Relaxed structures from a DFT study of these cases:
- Mg on In's site with added H near the interface of amorphous HfO2 on amorphous In2O3
- Mg on In's site near the interface of amorphous HfO2 on amorphous In2O3

They can include metastable forms and reference structures, such as a clean host or a free molecule. Learned potentials proposed many of the starting structures, and made any amorphous part.

A periodic cell (HHf40In51MgO158, charge +2), relaxed in r2SCAN:
251
Lattice="11 0 0 0 11 0 0 0 26.2338" pbc="T T T"
O 10.873 9.513 -0.002
Hf 7.714 8.146 0.224
Hf 5.565 5.509 0.287
O 9.52 7.186 0.288
O 5.821 9.493 0.268
O 10.933 4.575 0.4
O 3.854 6.449 0.498
O 1.042 0.863 0.562
In 1.77 5.675 0.577
In 9.81 0.248 0.659
O 7.712 0.895 0.748
O 2.688 3.688 0.985
O 2.757 9.718 1.118
In 4.261 8.306 1.327
In 5.71 0.373 1.395
In 0.724 2.913 1.386
O 3.768 1.306 1.596
O 6.466 7.187 1.583
O 8.661 9.394 1.653
O 9.873 2.01 1.92
In 10.742 8.364 1.874
In 7.9 2.908 2.023
O 1.524 7.271 2.042
O 5.577 4.64 2.072
In 2.107 0.197 2.453
O 6.091 2.051 2.639
In 4.198 3.111 2.675
O 0.964 4.778 2.86
O 8.179 4.735 3.147
O 0.206 10.207 3.052
O 1.325 1.99 3.291
O 4.3 7.515 3.344
In 7.511 9.311 3.332
O 5.626 10.247 3.273
In 6.328 6.072 3.43
In 10.12 5.405 3.558
In 2.378 6.486 3.735
O 10.019 7.509 3.699
In 10.26 1.518 3.965
O 8.227 2.054 4.094
O 3.502 4.572 4.128
O 7.127 7.679 4.441
O 2.701 10.626 4.502
In 6.339 1.025 4.602
In 1.588 3.652 4.602
O 4.356 2.072 4.65
In 4.257 9.106 4.787
O 10.416 3.519 4.862
In 0.798 9.645 5.014
O 7.907 10.501 4.99
O 2.256 8.105 5.199
In 8.149 3.781 5.318
O 6.335 5.139 5.396
O 1.3 5.654 5.498
In 8.914 7.627 5.57
O 10.718 0.522 5.711
O 9.192 5.607 5.654
In 4.772 3.777 5.825
In 3.234 0.936 6.129
O 6.7 2.503 6.244
O 5.14 10.773 6.186
O 1.877 2.636 6.397
O 10.379 8.925 6.458
O 4.605 7.988 6.586
In 8.998 10.58 6.714
In 10.774 4.937 6.832
In 2.632 6.781 6.89
O 7.597 8.052 7.139
O 4.14 5.268 7.211
In 5.986 6.436 7.177
In 0.359 1.719 7.509
O 4.226 2.383 7.489
O 9.806 3.23 7.646
O 1.943 10.962 7.602
In 5.713 9.446 7.816
In 6.071 1.509 7.963
O 1.498 5.057 8.089
O 7.482 10.875 8.263
O 10.221 0.192 8.364
O 1.62 7.741 8.416
In 2.962 3.697 8.517
O 9.825 6.112 8.47
In 0.477 9.43 8.499
O 7.211 5.281 8.613
O 4.79 0.01 9.102
In 8.175 7.375 9.074
O 5.936 7.802 9.057
O 1.526 2.226 9.342
In 9.027 4.125 9.405
In 2.712 0.43 9.59
In 0.651 6.236 9.554
O 9.674 8.896 9.604
O 6.454 2.418 9.764
In 8.895 0.096 9.985
O 4.029 4.354 10.111
In 6.053 4.465 10.18
O 1.417 10.014 10.38
O 9.482 2.042 10.591
O 10.697 4.639 10.556
Mg 5.453 7.807 10.935
In 5.441 0.934 10.973
In 0.462 2.774 11.152
O 3.514 7.379 11.232
O 7.838 7.575 11.172
O 7.915 4.397 11.291
O 3.482 1.246 11.397
O 0.566 7.104 11.417
O 5.73 5.967 11.661
In 9.768 8.266 11.705
In 2.017 8.62 11.8
O 5.553 9.753 11.751
O 9.024 10.25 11.925
O 1.918 4.245 11.965
In 3.689 5.408 11.96
O 7.089 1.026 12.114
H 4.763 9.717 12.329
In 8.367 2.675 12.413
In 7.595 6.069 12.654
O 0.9 1.455 12.847
In 0.188 5.418 12.771
O 10.25 3.601 13.023
In 2.916 2.441 13.087
O 4.573 3.681 13.108
O 0.291 9.03 13.216
In 7.251 10.256 13.208
O 9.511 6.817 13.316
In 10.385 10.873 13.45
O 3.259 9.143 13.457
O 6.149 8.447 13.855
O 9.215 1.475 14.029
O 3.84 6.103 14.13
O 7.18 3.253 14.163
O 1.616 3.76 14.447
O 6.728 5.843 14.532
O 3.665 1.021 14.56
O 0.778 6.334 14.646
O 8.889 9.382 14.575
Hf 0.091 2.551 14.663
In 2.238 10.476 14.74
Hf 5.458 4.173 14.814
Hf 4.268 8.011 14.775
O 6.886 0.253 15.078
Hf 10.486 7.915 15.073
O 0.481 0.469 15.252
O 6.324 8.383 15.338
Hf 2.394 5.39 15.516
Hf 7.945 2.092 15.65
O 9.624 3.484 15.716
O 1.242 8.808 15.658
O 3.647 3.813 15.967
O 3.84 9.682 16.079
Hf 4.907 0.617 16.185
O 9.201 6.347 16.184
O 5.899 2.514 16.268
Hf 7.207 6.663 16.38
O 3.348 7.109 16.387
Hf 8.116 9.972 16.455
O 9.169 0.696 16.63
O 0.876 2.435 16.689
O 5.73 5.278 16.704
O 9.882 8.911 16.89
Hf 9.385 4.623 17.327
O 1.756 4.995 17.382
Hf 2.295 8.532 17.383
O 6.301 10.791 17.442
Hf 0.1 0.781 17.468
O 8.015 3.127 17.539
O 7.266 8.344 17.462
O 3.559 1.055 17.582
Hf 2.592 3.071 17.665
Hf 6.247 3.923 18.04
O 1.29 10.254 18.046
O 0.782 7.393 18.089
O 7.673 5.57 18.227
O 4.435 3.288 18.582
O 10.628 4.42 18.807
O 8.55 10.14 18.786
Hf 10.196 8.596 18.941
O 1.496 1.615 19.005
O 10.043 1.55 19.049
Hf 6.555 9.662 19.072
O 3.22 9.019 19.182
Hf 1.263 5.77 19.349
Hf 2.921 0.117 19.433
O 5.839 7.86 19.484
O 2.155 3.845 19.633
O 3.194 6.214 19.6
O 9.021 7.277 19.799
O 4.98 10.747 19.877
O 6.134 4.464 20.075
Hf 0.236 2.9 20.155
Hf 7.148 6.401 20.213
Hf 8.944 0.524 20.429
O 10.533 9.967 20.37
Hf 4.11 3.639 20.539
O 7.222 1.78 20.587
O 0.461 7.486 20.557
Hf 4.038 7.632 20.55
O 3.657 1.67 20.818
O 7.205 10.225 21.019
O 0.316 4.919 21.166
O 8.463 5.126 21.249
O 1.972 10.7 21.248
O 9.59 2.45 21.351
Hf 5.644 0.759 21.53
O 5.48 6.591 21.534
Hf 7.483 3.47 21.821
Hf 9.906 6.533 21.834
Hf 0.878 9.085 21.8
O 1.102 2.453 21.998
O 3.208 4.698 21.98
O 7.819 7.559 21.973
O 5.396 2.835 22.134
O 2.78 8.027 22.071
O 9.287 0.123 22.396
O 10.013 8.515 22.65
O 4.274 10.903 22.726
Hf 2.502 1.061 22.827
Hf 8.037 9.543 22.88
Hf 1.332 4.442 23.006
O 6.492 4.76 23.195
O 0.66 6.472 23.157
Hf 10.243 1.761 23.294
Hf 6.512 6.781 23.382
O 6.788 0.303 23.511
O 8.229 2.776 23.52
Hf 4.463 4.388 23.609
O 6.152 8.815 23.614
O 0.828 0.563 23.814
O 3.014 2.815 23.812
O 9.225 6.263 23.878
O 1.167 9.016 23.858
O 10.771 3.639 23.989
O 4.593 6.412 24.013
Hf 2.635 7.291 24.05
O 2.499 5.217 24.494
Hf 5.037 10.297 24.537
Hf 10.462 7.864 24.697
O 8.566 8.998 24.789
O 3.154 0.434 24.859
O 9.369 1.119 25.037
O 3.526 8.904 24.959
Hf 7.435 1.758 25.1
In 9.383 4.7 25.274
O 6.931 6.548 25.404
O 4.983 3.874 25.504
O 5.487 1.127 25.575
O 1.244 7.314 25.601
Hf 1.77 10.131 25.554
In 3.546 2.255 25.873
O 7.824 3.597 26.18

A periodic cell (HHf40In51MgO158, charge +2), relaxed in r2SCAN:
251
Lattice="11 0 0 0 11 0 0 0 26.2338" pbc="T T T"
Hf 7.715 8.141 0.213
Hf 5.596 5.487 0.292
O 9.521 7.175 0.272
O 5.821 9.48 0.268
O 10.942 4.579 0.402
In 1.788 5.67 0.544
O 3.882 6.427 0.492
O 1.042 0.859 0.56
In 9.809 0.245 0.651
O 7.712 0.898 0.745
O 2.694 3.683 0.982
O 2.757 9.71 1.111
In 4.254 8.292 1.31
In 5.712 0.361 1.392
In 0.73 2.912 1.382
O 3.772 1.298 1.593
O 6.499 7.162 1.583
O 8.665 9.388 1.64
O 9.877 2.01 1.912
In 10.75 8.35 1.858
In 7.9 2.898 2.023
O 1.534 7.254 2.024
O 5.591 4.617 2.078
In 2.111 0.189 2.446
O 6.096 2.034 2.643
In 4.203 3.096 2.676
O 0.972 4.766 2.867
O 0.212 10.193 3.039
O 8.187 4.719 3.151
O 1.332 1.982 3.285
O 4.306 7.498 3.325
In 7.51 9.285 3.313
O 5.63 10.229 3.264
In 6.34 6.051 3.431
In 10.127 5.391 3.555
In 2.385 6.465 3.719
O 10.021 7.496 3.683
In 10.269 1.507 3.952
O 8.237 2.038 4.092
O 3.512 4.555 4.128
O 7.126 7.665 4.44
O 2.708 10.61 4.492
In 6.349 1.003 4.596
In 1.596 3.639 4.602
O 4.364 2.051 4.65
In 4.261 9.085 4.769
O 10.425 3.502 4.866
In 0.806 9.627 4.996
O 7.917 10.476 4.97
O 2.26 8.086 5.18
In 8.164 3.761 5.323
O 6.345 5.114 5.398
O 1.31 5.638 5.498
O 9.201 5.596 5.649
In 8.919 7.616 5.555
O 10.739 0.511 5.693
In 4.782 3.752 5.825
In 3.249 0.911 6.126
O 6.713 2.477 6.243
O 5.152 10.745 6.17
O 1.903 2.626 6.396
O 10.384 8.913 6.442
O 4.608 7.957 6.563
In 9.015 10.578 6.685
In 10.783 4.931 6.833
In 2.642 6.762 6.877
O 7.597 8.021 7.129
O 4.143 5.24 7.212
In 5.988 6.403 7.175
In 0.378 1.718 7.492
O 4.241 2.356 7.494
O 9.813 3.218 7.642
O 1.959 10.949 7.596
In 5.727 9.413 7.788
In 6.085 1.481 7.961
O 1.505 5.037 8.094
O 7.501 10.847 8.242
O 10.248 0.188 8.328
O 1.622 7.721 8.398
In 2.968 3.673 8.511
O 9.846 6.102 8.46
In 0.492 9.415 8.478
O 7.216 5.234 8.613
In 8.199 7.342 9.043
O 5.923 7.757 9.029
O 4.792 10.966 9.079
O 1.526 2.208 9.345
In 9.022 4.107 9.403
In 2.718 0.416 9.59
In 0.672 6.22 9.561
O 9.676 8.913 9.586
O 6.49 2.353 9.776
In 8.945 0.083 9.94
O 4.037 4.297 10.119
In 6.056 4.413 10.187
O 1.411 10 10.366
O 10.685 4.628 10.549
O 9.455 2.027 10.602
Mg 5.29 7.737 10.86
In 5.487 0.832 10.952
H 6.845 9.311 11.001
O 7.894 7.53 11.115
In 0.446 2.766 11.151
O 3.411 7.314 11.173
O 7.9 4.389 11.3
O 3.526 1.174 11.396
O 0.536 7.096 11.416
O 6.034 9.618 11.447
O 5.706 5.967 11.631
In 9.763 8.283 11.699
In 1.989 8.617 11.807
O 1.902 4.219 11.949
O 8.987 10.288 11.908
In 3.671 5.369 11.96
O 6.926 1.117 12.321
In 8.336 2.673 12.431
In 7.567 6.084 12.638
O 0.9 1.448 12.836
In 0.159 5.417 12.769
O 10.236 3.595 13.019
In 2.932 2.405 13.059
O 4.566 3.676 13.113
O 0.251 9.036 13.201
O 9.477 6.83 13.317
In 7.257 10.304 13.267
In 10.373 10.887 13.444
O 3.184 9.095 13.472
O 6.125 8.517 13.839
O 9.2 1.483 14.037
O 3.811 6.104 14.105
O 7.204 3.329 14.209
O 1.613 3.766 14.432
O 6.661 5.906 14.508
O 3.65 1.025 14.568
O 0.75 6.338 14.64
O 8.879 9.416 14.582
Hf 0.093 2.558 14.661
Hf 4.257 8.013 14.744
In 2.228 10.476 14.738
Hf 5.444 4.193 14.816
O 6.885 0.283 15.132
Hf 10.458 7.922 15.07
O 0.471 0.477 15.244
O 6.312 8.434 15.325
Hf 2.374 5.397 15.503
Hf 7.94 2.118 15.665
O 9.641 3.495 15.732
O 1.205 8.819 15.659
O 3.636 3.829 15.968
O 3.825 9.689 16.071
Hf 4.899 0.625 16.19
O 9.171 6.362 16.166
O 5.888 2.531 16.276
Hf 7.182 6.692 16.362
O 3.332 7.117 16.362
Hf 8.106 9.996 16.479
O 9.169 0.716 16.643
O 0.889 2.436 16.679
O 5.72 5.296 16.697
O 9.859 8.909 16.893
Hf 9.374 4.649 17.326
O 1.742 5.004 17.375
Hf 2.285 8.541 17.364
Hf 0.098 0.795 17.468
O 8.011 3.148 17.546
O 7.24 8.36 17.456
O 6.279 10.806 17.468
O 3.556 1.065 17.591
Hf 2.588 3.084 17.662
Hf 6.237 3.941 18.034
O 1.278 10.261 18.043
O 0.774 7.4 18.082
O 7.656 5.592 18.218
O 4.428 3.304 18.581
O 10.617 4.432 18.804
O 8.539 10.148 18.785
Hf 10.193 8.604 18.936
O 1.488 1.624 19.005
O 10.037 1.56 19.051
Hf 6.543 9.667 19.082
O 3.208 9.024 19.168
Hf 1.255 5.779 19.341
Hf 2.912 0.123 19.429
O 5.829 7.862 19.476
O 2.146 3.855 19.631
O 3.188 6.217 19.593
O 9.016 7.285 19.794
O 4.964 10.738 19.895
O 6.13 4.469 20.073
Hf 0.228 2.91 20.152
Hf 7.143 6.407 20.205
Hf 8.938 0.534 20.428
O 10.525 9.977 20.367
Hf 4.103 3.647 20.536
Hf 4.029 7.641 20.536
O 7.214 1.787 20.587
O 0.455 7.494 20.55
O 3.653 1.679 20.815
O 7.2 10.233 21.021
O 0.307 4.927 21.165
O 8.457 5.133 21.242
O 1.965 10.711 21.245
O 9.581 2.46 21.351
Hf 5.637 0.767 21.532
O 5.472 6.599 21.522
Hf 7.477 3.478 21.818
Hf 9.901 6.538 21.827
Hf 0.872 9.094 21.791
O 1.094 2.462 21.997
O 3.199 4.704 21.98
O 7.813 7.566 21.968
O 5.388 2.844 22.134
O 2.775 8.041 22.057
O 9.283 0.131 22.395
O 10.009 8.521 22.642
O 4.268 10.912 22.729
Hf 2.494 1.068 22.826
Hf 8.036 9.548 22.877
Hf 1.325 4.448 23.004
O 0.665 6.483 23.149
O 6.485 4.77 23.189
Hf 10.236 1.771 23.292
Hf 6.494 6.791 23.367
O 6.784 0.312 23.511
O 8.221 2.784 23.519
Hf 4.457 4.392 23.606
O 6.15 8.824 23.611
O 0.822 0.574 23.815
O 3.009 2.82 23.811
O 1.164 9.027 23.847
O 9.234 6.266 23.871
O 10.765 3.649 23.991
O 4.576 6.421 23.986
Hf 2.63 7.299 24.032
O 2.491 5.222 24.498
Hf 5.033 10.301 24.533
Hf 10.463 7.868 24.686
O 8.569 9.003 24.784
O 3.149 0.436 24.859
O 9.364 1.13 25.036
O 3.525 8.904 24.951
Hf 7.43 1.766 25.096
In 9.384 4.716 25.283
O 6.924 6.552 25.388
O 4.988 3.87 25.496
Hf 1.767 10.129 25.549
O 5.485 1.123 25.577
O 1.25 7.327 25.593
In 3.548 2.253 25.87
O 7.814 3.615 26.183
O 10.87 9.511 26.226

A periodic cell (HHf40In51MgO158), relaxed in r2SCAN:
251
Lattice="11 0 0 0 11 0 0 0 26.2338" pbc="T T T"
O 10.884 9.495 0.003
Hf 7.717 8.145 0.208
O 5.841 9.479 0.241
Hf 5.559 5.505 0.321
O 9.525 7.151 0.255
O 10.991 4.582 0.404
O 3.875 6.478 0.524
In 9.84 0.24 0.625
O 1.07 0.841 0.558
In 1.799 5.712 0.598
O 7.737 0.871 0.734
O 2.723 3.692 0.984
O 2.799 9.691 1.105
In 5.733 0.356 1.379
In 0.767 2.917 1.407
In 4.326 8.31 1.429
O 3.786 1.286 1.585
O 6.484 7.206 1.631
O 8.67 9.341 1.657
O 9.906 1.992 1.88
In 10.725 8.339 1.898
In 7.934 2.886 2.035
O 5.573 4.628 2.097
O 1.518 7.274 2.085
In 2.129 0.161 2.445
O 6.104 2.034 2.621
In 4.19 3.083 2.692
O 1.024 4.775 2.882
O 8.257 4.757 2.99
O 0.203 10.199 3.058
O 5.627 10.175 3.207
O 1.376 1.966 3.279
In 7.492 9.195 3.328
In 6.496 5.952 3.45
O 4.261 7.513 3.404
In 10.154 5.344 3.599
O 10.04 7.466 3.737
In 2.363 6.456 3.795
In 10.284 1.434 3.908
O 8.248 2.025 4.077
O 3.503 4.524 4.171
O 7.17 7.588 4.489
O 2.685 10.568 4.491
In 6.342 0.963 4.554
O 4.354 2.012 4.637
O 10.433 3.429 4.737
In 1.576 3.617 4.655
In 4.244 9.055 4.865
O 7.917 10.463 4.908
In 0.798 9.598 5.03
O 2.245 8.057 5.286
O 6.423 5.024 5.414
In 8.305 3.59 5.516
O 1.279 5.597 5.563
In 8.965 7.522 5.646
O 10.714 0.474 5.684
O 9.241 5.494 5.657
In 4.807 3.727 5.81
In 3.211 0.875 6.125
O 6.694 2.394 6.208
O 5.106 10.693 6.153
O 1.837 2.557 6.428
O 10.38 8.896 6.462
O 4.617 7.918 6.65
In 8.991 10.539 6.654
In 10.764 4.957 7.014
In 2.634 6.74 6.996
O 4.183 5.196 7.237
In 6.028 6.347 7.174
O 7.603 7.914 7.173
O 9.649 3.11 7.408
In 0.335 1.589 7.522
O 4.218 2.336 7.455
O 1.889 10.892 7.599
In 6.009 1.353 7.852
In 5.735 9.304 7.921
O 1.577 5.031 8.131
O 7.407 10.756 8.057
O 10.075 6.476 8.298
O 10.126 0.109 8.384
In 2.981 3.617 8.532
O 7.307 5.128 8.579
O 1.705 7.708 8.579
In 0.382 9.284 8.57
O 4.718 10.942 8.996
In 8.255 7.187 9.096
O 5.975 7.592 9.109
In 8.707 3.492 9.32
O 1.528 2.159 9.355
In 2.679 0.332 9.591
O 6.644 2.377 9.578
In 0.698 6.082 9.698
O 9.581 8.86 9.683
O 10.463 4.369 9.956
In 8.632 10.807 9.978
O 4.055 4.157 10.188
In 6.046 4.487 10.164
O 1.35 9.991 10.45
O 9.355 1.812 10.62
In 5.628 0.81 10.83
O 6.748 10.032 10.852
In 0.377 2.902 11.065
Mg 5.753 7.837 11.076
O 7.908 7.35 11.203
O 3.643 1.059 11.343
O 7.859 4.266 11.273
O 3.647 7.464 11.279
O 0.476 7.159 11.443
O 1.687 4.739 11.531
O 5.754 5.892 11.714
In 9.704 8.274 11.797
In 2.039 8.582 11.829
In 3.68 5.455 11.929
O 9.104 10.309 12.04
In 8.306 2.603 12.412
O 6.723 1.244 12.504
O 1.008 1.623 12.722
In 7.678 5.866 12.702
H 4.862 9.31 12.82
O 10.247 3.682 12.86
In 0.244 5.516 12.939
In 3.091 2.209 12.997
O 4.433 3.723 13.118
O 5.671 8.836 13.103
In 10.579 0.035 13.248
In 7.265 10.315 13.155
O 0.232 9.061 13.293
O 9.52 6.79 13.393
O 3.16 9.1 13.554
O 9.287 1.562 13.993
O 7.207 3.503 14.164
O 1.578 3.972 14.246
O 3.975 6.091 14.214
O 6.729 6.036 14.545
O 3.67 0.996 14.586
Hf 0.128 2.671 14.596
O 8.682 9.26 14.633
O 0.794 6.468 14.735
Hf 5.399 4.342 14.786
In 2.242 10.439 14.838
Hf 4.43 8.068 14.865
O 6.899 0.366 15.116
O 0.513 0.566 15.116
Hf 10.445 8.044 15.091
Hf 2.41 5.487 15.527
Hf 7.942 2.219 15.588
O 9.686 3.643 15.641
O 1.209 8.838 15.727
O 6.154 8.408 15.778
O 3.593 3.857 15.937
O 3.834 9.753 16.123
Hf 4.931 0.654 16.188
O 5.9 2.607 16.248
O 9.242 6.533 16.25
Hf 7.174 6.834 16.409
O 3.316 7.184 16.391
Hf 8.075 10.082 16.438
O 9.139 0.835 16.571
O 0.891 2.463 16.603
O 5.711 5.373 16.684
O 10.028 9.359 16.849
Hf 9.403 4.746 17.282
Hf 0.081 0.789 17.391
O 1.721 5.064 17.375
Hf 2.228 8.541 17.427
O 6.245 10.711 17.441
O 8.038 3.242 17.455
O 3.653 1.181 17.616
Hf 2.571 3.136 17.653
O 7.81 8.383 17.718
O 1.492 10.429 17.889
Hf 6.244 4.001 17.988
O 0.632 7.496 18.148
O 7.654 5.63 18.224
O 4.406 3.451 18.552
O 10.602 4.456 18.796
Hf 9.886 8.633 18.778
O 8.482 10.382 18.796
O 10.08 1.563 19.03
O 1.498 1.689 18.953
Hf 6.568 9.682 19.1
O 3.16 9.062 19.22
Hf 2.923 0.169 19.376
Hf 1.202 5.83 19.382
O 5.838 7.85 19.371
O 2.136 3.905 19.64
O 3.139 6.295 19.559
O 9.062 7.197 19.881
O 4.973 10.74 19.886
Hf 0.241 2.931 20.135
O 6.146 4.47 20.068
Hf 7.149 6.403 20.204
O 10.496 9.882 20.23
Hf 8.946 0.59 20.418
Hf 4.102 3.668 20.525
Hf 4.032 7.674 20.517
O 7.214 1.791 20.58
O 0.527 7.399 20.676
O 3.667 1.704 20.781
O 7.193 10.232 21.039
O 0.29 4.902 21.189
O 1.925 10.754 21.206
O 9.587 2.478 21.335
O 8.437 5.131 21.276
Hf 5.635 0.77 21.528
O 5.489 6.646 21.505
Hf 0.851 9.093 21.724
Hf 7.461 3.481 21.82
Hf 9.905 6.527 21.837
O 1.095 2.463 21.993
O 3.206 4.721 21.976
O 7.81 7.588 21.977
O 5.385 2.845 22.135
O 2.794 8.056 22.053
O 9.338 0.11 22.361
O 10.02 8.518 22.633
O 4.264 10.916 22.715
Hf 2.481 1.058 22.818
Hf 8.052 9.551 22.872
Hf 1.325 4.439 23.026
O 6.472 4.772 23.189
O 0.638 6.442 23.228
Hf 10.24 1.776 23.279
Hf 6.515 6.79 23.377
O 6.792 0.31 23.497
O 8.218 2.757 23.497
Hf 4.45 4.399 23.614
O 6.168 8.822 23.624
O 0.824 0.587 23.821
O 3.003 2.819 23.808
O 1.163 9.027 23.816
O 9.192 6.277 23.882
O 10.758 3.645 24.004
O 4.586 6.431 23.978
Hf 2.638 7.305 24.016
O 2.515 5.225 24.499
Hf 5.042 10.297 24.527
Hf 10.481 7.865 24.681
O 8.585 9.007 24.788
O 3.153 0.429 24.857
O 3.535 8.913 24.906
O 9.37 1.104 25.009
Hf 7.447 1.765 25.097
In 9.407 4.753 25.324
O 6.903 6.55 25.419
O 4.988 3.888 25.508
O 5.498 1.13 25.566
O 1.286 7.368 25.609
Hf 1.792 10.091 25.55
In 3.552 2.245 25.871
O 7.858 3.583 26.169

A periodic cell (HHf40In51MgO158, charge +2), relaxed in r2SCAN:
251
Lattice="11 0 0 0 11 0 0 0 26.2338" pbc="T T T"
O 10.869 9.469 0.062
O 5.88 9.428 0.223
Hf 5.508 5.478 0.304
O 9.518 7.093 0.254
Hf 7.705 8.122 0.252
O 0.02 4.549 0.438
O 1.081 0.82 0.593
O 3.859 6.476 0.596
In 9.87 0.239 0.667
In 1.8 5.699 0.653
O 7.764 0.824 0.788
O 2.751 3.669 1.031
O 2.821 9.657 1.154
In 5.764 0.279 1.427
In 0.795 2.893 1.429
In 4.391 8.306 1.527
O 3.825 1.262 1.652
O 6.464 7.162 1.688
O 8.624 9.199 1.783
O 9.919 1.981 1.945
O 5.644 4.485 2.032
In 10.688 8.322 1.971
In 7.927 2.812 2.052
O 1.457 7.247 2.122
In 2.136 0.148 2.474
O 8.39 4.758 2.717
O 6.155 1.89 2.751
In 4.259 3.027 2.783
O 1.057 4.746 2.947
O 5.531 9.903 3.093
O 0.2 10.191 3.076
O 1.379 1.953 3.309
In 6.656 5.774 3.336
In 7.416 9.025 3.448
O 4.201 7.438 3.454
In 10.158 5.265 3.614
In 2.343 6.452 3.822
O 10.084 7.405 3.839
In 10.3 1.498 3.971
O 8.281 2.125 4.212
O 3.597 4.476 4.257
O 2.656 10.628 4.539
O 7.2 7.342 4.605
In 6.378 0.967 4.713
In 1.699 3.576 4.668
O 4.389 1.982 4.765
In 4.16 9.059 4.799
O 10.565 3.448 4.94
O 7.888 10.441 4.885
In 0.8 9.663 5.048
O 6.452 4.78 5.268
O 2.219 8.097 5.328
O 9.164 5.417 5.61
O 1.42 5.592 5.616
O 10.673 0.522 5.73
In 8.292 3.484 5.795
In 9.239 7.455 5.8
In 4.845 3.64 6.002
O 5.1 10.582 6.053
In 3.272 0.836 6.243
O 6.692 2.245 6.45
O 1.905 2.616 6.518
In 6.297 6.498 6.49
O 10.438 9.005 6.524
O 4.669 7.842 6.557
In 8.936 10.539 6.675
In 10.837 4.856 6.872
In 2.687 6.763 7.016
O 7.644 8.141 7.07
O 4.381 5.267 7.415
In 0.341 1.656 7.528
O 4.213 2.283 7.64
O 9.624 3.207 7.585
O 1.891 10.98 7.678
In 5.686 9.321 7.79
O 10.054 6.54 7.958
O 7.415 10.723 8.148
O 1.555 5.059 8.197
In 6.011 1.318 8.283
O 7.337 5.472 8.281
O 10.13 0.212 8.368
O 1.691 7.78 8.546
In 2.916 3.602 8.597
In 0.498 9.475 8.568
In 8.303 7.377 8.925
O 4.647 10.779 8.905
O 5.955 7.793 9.23
O 1.475 2.216 9.399
O 6.558 2.962 9.354
In 8.514 3.809 9.434
In 5.584 5.606 9.392
In 0.501 6.261 9.525
In 2.843 0.462 9.698
O 9.643 8.974 9.656
In 8.77 0.034 9.959
O 4.148 4.305 10.159
O 10.28 4.648 10.209
O 1.424 10.146 10.477
O 9.398 2.013 10.642
O 6.781 0.406 10.703
O 8.271 6.999 10.927
In 0.335 2.989 11.039
Mg 5.306 8.046 11.07
In 5.495 2.842 11.182
O 3.432 7.455 11.191
O 3.737 1.62 11.252
O 0.455 7.159 11.38
O 7.433 4.11 11.451
O 5.642 6.13 11.507
O 1.707 4.6 11.699
In 9.662 8.282 11.75
In 1.928 8.651 11.818
O 6.787 1.153 11.999
In 3.615 5.504 11.956
O 9.027 10.321 11.999
In 8.443 2.661 12.482
In 7.518 5.935 12.511
O 6.298 8.862 12.568
O 0.889 1.587 12.725
In 0.119 5.574 12.825
O 4.548 3.679 12.99
O 10.238 3.704 12.97
In 2.911 2.312 13.076
O 0.221 9.032 13.244
In 7.362 10.47 13.295
In 10.561 10.977 13.263
O 9.422 6.868 13.384
H 6.234 8.365 13.42
O 3.168 9.155 13.473
O 9.23 1.448 14.02
O 7.038 3.008 14.132
O 3.784 6.049 14.114
O 1.648 3.751 14.28
O 6.794 5.615 14.422
O 3.675 1.015 14.584
Hf 0.08 2.612 14.645
O 0.72 6.325 14.719
O 8.777 9.324 14.68
Hf 5.433 4.11 14.816
Hf 4.086 7.983 14.841
In 2.24 10.462 14.821
O 5.995 8.046 15.022
O 6.882 0.277 15.146
Hf 10.4 7.957 15.112
O 0.501 0.536 15.158
Hf 2.348 5.348 15.518
Hf 7.944 2.129 15.719
O 9.582 3.556 15.681
O 1.212 8.811 15.691
O 3.602 3.767 15.924
Hf 4.894 0.615 16.246
O 9.125 6.447 16.171
Hf 7.077 6.753 16.208
O 3.801 9.692 16.171
O 5.889 2.541 16.331
O 3.231 7.065 16.418
Hf 8.15 10.014 16.527
O 9.195 0.766 16.642
O 0.861 2.471 16.637
O 5.685 5.295 16.605
O 9.903 8.979 16.948
Hf 9.323 4.735 17.319
O 1.734 4.98 17.391
O 7.182 8.408 17.352
Hf 2.233 8.527 17.438
Hf 0.102 0.823 17.478
O 6.306 10.871 17.5
O 3.558 1.09 17.623
O 8.003 3.197 17.553
Hf 2.565 3.077 17.7
Hf 6.217 3.997 18.024
O 1.294 10.292 18.042
O 0.726 7.386 18.125
O 7.587 5.639 18.189
O 4.393 3.39 18.57
O 10.575 4.449 18.793
O 8.524 10.137 18.804
O 1.472 1.648 18.984
Hf 10.163 8.6 18.987
O 10.037 1.537 19.064
Hf 6.525 9.655 19.081
O 3.168 9.02 19.22
Hf 1.225 5.772 19.385
Hf 2.898 0.117 19.464
O 5.813 7.848 19.467
O 3.154 6.236 19.613
O 2.119 3.855 19.658
O 8.971 7.282 19.793
O 4.95 10.708 19.909
O 6.118 4.465 20.078
Hf 0.199 2.92 20.172
Hf 7.12 6.399 20.226
O 10.518 9.97 20.397
Hf 8.919 0.523 20.451
O 7.197 1.762 20.596
Hf 4.093 3.637 20.553
O 0.421 7.482 20.596
Hf 4.022 7.634 20.574
O 3.644 1.67 20.799
O 7.19 10.202 21.026
O 0.287 4.917 21.184
O 8.444 5.118 21.246
O 1.949 10.708 21.262
O 9.563 2.453 21.353
Hf 5.629 0.739 21.558
O 5.466 6.606 21.561
Hf 7.464 3.457 21.826
Hf 0.859 9.087 21.836
Hf 9.869 6.523 21.877
O 1.077 2.459 22.011
O 3.187 4.684 21.994
O 7.813 7.542 21.991
O 5.371 2.823 22.137
O 2.75 8.012 22.085
O 9.263 0.12 22.408
O 9.997 8.511 22.68
O 4.247 10.906 22.751
Hf 2.475 1.055 22.872
Hf 8.02 9.53 22.903
Hf 1.3 4.431 23.047
O 6.477 4.742 23.192
O 0.618 6.451 23.207
Hf 10.219 1.767 23.308
Hf 6.529 6.75 23.423
O 6.761 0.267 23.509
O 8.181 2.695 23.496
Hf 4.444 4.366 23.622
O 6.146 8.782 23.616
O 0.801 0.561 23.815
O 3.001 2.795 23.848
O 9.171 6.252 23.894
O 1.155 9.008 23.885
O 10.72 3.652 24.015
O 4.602 6.383 24.065
Hf 2.636 7.276 24.069
O 2.498 5.205 24.507
Hf 5.039 10.265 24.556
Hf 10.46 7.851 24.726
O 8.559 8.981 24.824
O 3.142 0.405 24.908
O 3.531 8.887 24.934
O 9.379 1.09 25.047
Hf 7.455 1.736 25.129
In 9.402 4.772 25.409
O 4.99 3.844 25.503
O 6.904 6.508 25.468
O 5.513 1.081 25.625
O 1.273 7.327 25.631
Hf 1.807 10.051 25.624
In 3.577 2.216 25.926
O 7.877 3.515 26.169
